Relaxed structures: InAs0.1875P0.6875Sb0.125/GaSb on GaSb(001)

Each layer is strained to the substrate's lattice, and an alloy is one quasirandom cell.

A superlattice of the two layers (As5Ga24In24P17Sb26), relaxed in r2SCAN:
96
Lattice="8.6394 0 0 0 8.6394 0 0 0 35.9653" pbc="T T T"
In 4.354 0.006 0.739
In 8.608 0.004 0.751
In 4.366 4.315 0.759
In 8.595 4.316 0.771
As 2.167 0.007 2.238
P 6.474 0.007 2.183
As 2.167 4.312 2.244
P 6.474 4.312 2.231
In 6.48 2.135 3.643
In 6.462 6.503 3.615
In 2.179 6.48 3.749
In 2.166 2.159 3.777
P 4.372 2.14 5.136
P 8.594 2.14 5.124
P 4.37 6.496 5.127
P 8.592 6.498 5.052
In 4.463 4.319 6.523
In 8.511 4.354 6.463
In 8.584 8.601 6.54
In 4.382 8.637 6.598
P 6.515 4.35 8.05
As 2.135 8.597 8.041
P 6.51 8.612 8.05
Sb 2.141 4.343 8.055
In 6.593 2.159 9.42
In 6.493 6.488 9.54
In 1.997 2.054 9.603
In 2.158 6.564 9.724
Sb 4.353 2.146 11.059
P 8.559 2.14 11.072
P 4.377 6.506 11.061
P 8.589 6.499 11.065
In 8.577 4.329 12.485
In 8.551 8.63 12.523
In 4.378 4.457 12.597
In 4.405 8.514 12.641
As 2.13 4.348 13.991
P 6.507 4.347 14.031
As 2.13 8.614 13.996
P 6.51 8.613 14.085
In 6.482 2.173 15.448
In 2.159 2.162 15.479
In 2.123 6.48 15.536
In 6.516 6.466 15.503
P 4.328 2.165 16.895
P 8.632 2.166 16.907
P 4.327 6.476 16.905
P 8.631 6.476 16.976
Ga 4.326 0.001 18.121
Ga 8.631 0.016 18.15
Ga 4.324 4.319 18.129
Ga 8.635 4.307 18.159
Sb 2.167 0.007 19.655
Sb 6.471 0.007 19.669
Sb 2.168 4.315 19.664
Sb 6.472 4.314 19.672
Ga 2.168 2.158 21.19
Ga 6.472 2.16 21.199
Ga 2.163 6.483 21.179
Ga 6.477 6.482 21.185
Sb 0.002 2.159 22.718
Sb 4.318 2.159 22.733
Sb 0.002 6.481 22.714
Sb 4.319 6.481 22.72
Ga 0.001 -0.001 24.249
Ga 0.001 4.321 24.248
Ga 4.319 4.323 24.255
Ga 4.32 8.637 24.257
Sb 2.159 -0.001 25.783
Sb 6.482 -0.001 25.783
Sb 2.159 4.322 25.783
Sb 6.482 4.322 25.783
Ga 2.16 2.16 27.312
Ga 6.48 2.16 27.315
Ga 2.159 6.48 27.314
Ga 6.482 6.481 27.317
Sb 0.003 2.159 28.845
Sb 4.318 2.159 28.846
Sb 0.003 6.481 28.848
Sb 4.319 6.481 28.845
Ga 0.004 0.001 30.38
Ga 4.317 -0.001 30.38
Ga 0.003 4.319 30.377
Ga 4.318 4.321 30.376
Sb 2.16 -0.001 31.92
Sb 6.481 -0.001 31.905
Sb 2.16 4.322 31.912
Sb 6.481 4.321 31.901
Ga 6.482 2.162 33.433
Ga 6.483 6.478 33.438
Ga 2.162 2.165 33.452
Ga 2.159 6.475 33.457
Sb 4.331 2.166 34.954
Sb 8.633 2.166 34.961
Sb 4.33 6.474 34.963
Sb 8.632 6.474 34.97
